Relaxed structures: Fm-3m NaBr(100) on Fm-3m MgSe(100)

4 cells of NaBr(100) on 5 of MgSe(100), with [01-1] along [01-3]; the film is strained by +3.5% and +3.5% in the plane and −1.2% along its normal. The learned potential PET-MAD placed the film on the substrate, for up to three pairs of terminations. DFT then relaxed up to 6 Å on each side of the interface, with the rest of the substrate held and the rest of the film rigid, and the same atoms of each slab alone.

The interface (28 Br, 35 Mg, 28 Na and 35 Se atoms), relaxed in r2SCAN+rVV10:
126
Lattice="3.8544 7.7089 0 -7.7089 3.8544 0 0 0 50.4" pbc="T T F"
Se -1.921 1.92 6.593
Se -5.775 5.774 6.593
Se -1.921 5.774 6.593
Se 1.933 5.774 6.593
Se -1.921 9.629 6.593
Mg -3.849 3.851 6.807
Mg 0.005 3.851 6.807
Mg -3.849 7.705 6.807
Mg 0.005 7.705 6.807
Mg -3.849 11.56 6.807
Mg -1.926 1.928 9.33
Mg -5.781 5.783 9.33
Mg -1.926 5.783 9.33
Mg 1.928 5.783 9.33
Mg -1.926 9.637 9.33
Se -3.856 3.852 9.437
Se -0.002 3.852 9.437
Se -3.856 7.706 9.437
Se -0.002 7.706 9.437
Se 3.853 7.706 9.437
Mg 0 0 12.125
Se -1.927 1.927 12.125
Mg -3.854 3.854 12.125
Mg 0 3.854 12.125
Se -5.782 5.782 12.125
Se -1.927 5.782 12.125
Se 1.927 5.782 12.125
Mg -3.854 7.709 12.125
Mg 0 7.709 12.125
Se -1.927 9.636 12.125
Se 0 0 14.85
Mg -1.927 1.927 14.85
Se -3.854 3.854 14.85
Se 0 3.854 14.85
Mg -5.782 5.782 14.85
Mg -1.927 5.782 14.85
Mg 1.927 5.782 14.85
Se -3.854 7.709 14.85
Se 0 7.709 14.85
Mg -1.927 9.636 14.85
Mg 0 0 17.576
Se -1.927 1.927 17.576
Mg -3.854 3.854 17.576
Mg 0 3.854 17.576
Se -5.782 5.782 17.576
Se -1.927 5.782 17.576
Se 1.927 5.782 17.576
Mg -3.854 7.709 17.576
Mg 0 7.709 17.576
Se -1.927 9.636 17.576
Se -3.825 3.844 20.245
Se -3.884 7.724 20.24
Mg -1.903 1.909 20.344
Se 0.001 3.854 20.262
Mg -5.792 5.744 20.342
Mg -1.913 5.823 20.338
Mg 1.901 5.807 20.348
Se 0.017 7.733 20.335
Se 3.836 7.695 20.339
Mg -1.929 9.642 20.347
Mg -3.809 3.875 22.817
Mg 0.002 3.858 22.85
Mg -3.896 7.702 22.804
Se -1.948 5.839 23.041
Se -5.753 5.734 23.055
Mg -0.023 7.777 23.075
Se -1.936 9.644 23.061
Mg -3.849 11.511 23.087
Se -1.872 1.977 23.168
Se 1.863 5.744 23.159
Br -0.103 8.391 26.104
Br -3.874 10.934 26.095
Na -1.203 2.009 26.235
Na 1.059 5.779 26.235
Na -5.015 4.138 26.34
Br -2.145 4.697 26.449
Na -2.86 7.541 26.356
Br -5.779 6.95 26.454
Br -1.08 1.942 29.207
Br -4.947 3.86 29.221
Br 0.887 5.851 29.208
Br -2.958 7.795 29.222
Na -0.084 8.69 29.161
Na -3.958 10.67 29.166
Na -2.014 4.841 29.252
Na -5.895 6.806 29.257
Na -1.062 1.973 32.129
Na -4.917 3.901 32.129
Br -2.026 4.864 32.129
Na 0.865 5.828 32.129
Br -5.88 6.791 32.129
Na -2.989 7.755 32.129
Br -0.099 8.719 32.129
Br -3.953 10.646 32.129
Br -1.062 1.973 35.039
Br -4.917 3.901 35.039
Na -2.026 4.864 35.039
Br 0.865 5.828 35.039
Na -5.88 6.791 35.039
Br -2.989 7.755 35.039
Na -0.099 8.719 35.039
Na -3.953 10.646 35.039
Na -1.062 1.973 37.949
Na -4.917 3.901 37.949
Br -2.026 4.864 37.949
Na 0.865 5.828 37.949
Br -5.88 6.791 37.949
Na -2.989 7.755 37.949
Br -0.099 8.719 37.949
Br -3.953 10.646 37.949
Br -1.065 1.972 40.848
Br -4.92 3.899 40.848
Br 0.862 5.827 40.848
Br -2.992 7.754 40.848
Na -2.015 4.871 40.885
Na -5.869 6.798 40.885
Na -0.087 8.725 40.885
Na -3.942 10.652 40.885
Na -1.061 1.974 43.714
Na -4.915 3.901 43.714
Na 0.866 5.829 43.714
Na -2.988 7.756 43.714
Br -2.027 4.862 43.831
Br -5.881 6.789 43.831
Br -0.1 8.717 43.831
Br -3.954 10.644 43.831

The strained slab of Fm-3m NaBr(100) alone (28 Br and 28 Na atoms), relaxed in r2SCAN+rVV10:
56
Lattice="3.8544 7.7089 0 -7.7089 3.8544 0 0 0 30.72" pbc="T T F"
Br -2.031 4.874 6.57
Br -5.889 6.793 6.574
Br -0.112 8.733 6.571
Br -3.969 10.654 6.572
Na -1.067 1.986 6.692
Na -4.932 3.919 6.687
Na 0.853 5.837 6.691
Na -2.988 7.761 6.688
Br -4.929 3.912 9.549
Na -2.039 4.876 9.509
Br 0.851 5.84 9.55
Na -5.89 6.801 9.512
Br -3.002 7.766 9.549
Na -0.109 8.732 9.509
Na -3.964 10.653 9.506
Br -1.076 1.983 9.55
Na -1.073 1.984 12.448
Na -4.928 3.911 12.448
Br -2.037 4.875 12.448
Na 0.854 5.838 12.448
Br -5.891 6.802 12.448
Na -3 7.765 12.448
Br -0.109 8.729 12.448
Br -3.964 10.656 12.448
Br -1.073 1.984 15.359
Br -4.928 3.911 15.359
Na -2.037 4.875 15.359
Br 0.854 5.838 15.359
Na -5.891 6.802 15.359
Br -3 7.765 15.359
Na -0.109 8.729 15.359
Na -3.964 10.656 15.359
Na -1.073 1.984 18.269
Na -4.928 3.911 18.269
Br -2.037 4.875 18.269
Na 0.854 5.838 18.269
Br -5.891 6.802 18.269
Na -3 7.765 18.269
Br -0.109 8.729 18.269
Br -3.964 10.656 18.269
Br -1.076 1.983 21.168
Br -4.931 3.91 21.168
Na -2.026 4.881 21.204
Br 0.851 5.837 21.168
Na -5.88 6.808 21.204
Br -3.003 7.764 21.168
Na -0.098 8.736 21.204
Na -3.953 10.663 21.204
Na -1.072 1.985 24.033
Na -4.926 3.912 24.033
Na 0.855 5.839 24.033
Na -2.999 7.766 24.033
Br -2.038 4.873 24.151
Br -5.892 6.8 24.151
Br -0.111 8.727 24.151
Br -3.965 10.654 24.151
